Relaxed structures: Fm-3m La(111) on Im-3m W(111)

4 cells of La(111) on 3 of W(111), with [1-10] along [1-21]; the film is strained by +4.1% and +4.1% in the plane and −3.1% along its normal. The learned potential PET-MAD placed the film on the substrate, for up to three pairs of terminations. DFT then relaxed up to 6 Å on each side of the interface, with the rest of the substrate held and the rest of the film rigid, and the same atoms of each slab alone.

The interface (La16W39), relaxed in r2SCAN+rVV10:
55
Lattice="0 7.7376 0 -6.7009 -3.8688 0 0 0 34.56" pbc="T T F"
W -4.463 -0.004 6.791
W -6.696 3.865 6.791
W -2.229 3.865 6.791
W -6.694 1.286 7.521
W -2.227 1.286 7.521
W -4.461 5.154 7.521
W -6.697 -1.295 8.309
W -4.463 2.573 8.309
W -2.229 6.442 8.309
W -4.463 -0.002 9.279
W -6.697 3.867 9.279
W -2.23 3.867 9.279
W -6.698 1.288 10.194
W -2.231 1.288 10.194
W -4.464 5.157 10.194
W -6.699 -1.29 11.105
W -4.465 2.579 11.105
W -2.232 6.447 11.105
W -4.467 0 12.027
W 0 0 12.027
W -2.234 3.869 12.027
W -0.003 5.156 12.95
W -4.466 -2.575 12.95
W -2.23 1.288 12.951
W -4.466 2.579 13.845
W -6.7 -1.289 13.85
W -2.233 -1.289 13.851
W -4.466 -0.001 14.755
W 0 0 14.75
W -2.232 3.87 14.751
W -4.466 -2.552 15.675
W -2.21 1.277 15.677
W -0.021 5.147 15.676
W -6.699 -1.287 16.598
W -2.231 -1.286 16.602
W -4.464 2.579 16.555
W -6.629 3.832 17.338
W -2.295 3.823 17.342
W -4.464 0.092 17.353
La -4.476 -1.999 19.169
La -1.642 0.983 19.207
La -0.576 4.87 19.187
La -4.469 2.48 19.695
La -6.414 -1.193 22.409
La -2.981 4.541 22.444
La -3.134 0.557 22.479
La -6.517 2.797 22.495
La -5.42 0.675 25.424
La -2.069 2.61 25.424
La -5.42 4.544 25.424
La -2.069 6.479 25.424
La -4.311 -1.249 28.103
La -0.96 0.686 28.103
La -4.311 2.62 28.103
La -0.96 4.554 28.103

The strained slab of Fm-3m La(111) alone (La16), relaxed in r2SCAN+rVV10:
16
Lattice="0 7.7376 0 -6.7009 -3.8688 0 0 0 21.6" pbc="T T F"
La -5.49 0.671 6.417
La -2.097 2.62 6.431
La -5.48 4.491 6.387
La -2.088 6.437 6.4
La -4.362 -1.293 9.161
La -0.999 0.647 9.186
La -4.364 2.593 9.203
La -1.004 4.529 9.231
La -5.458 0.676 12.309
La -2.107 2.61 12.309
La -5.458 4.545 12.309
La -2.107 6.479 12.309
La -4.349 -1.248 14.989
La -0.998 0.686 14.989
La -4.349 2.621 14.989
La -0.998 4.555 14.989
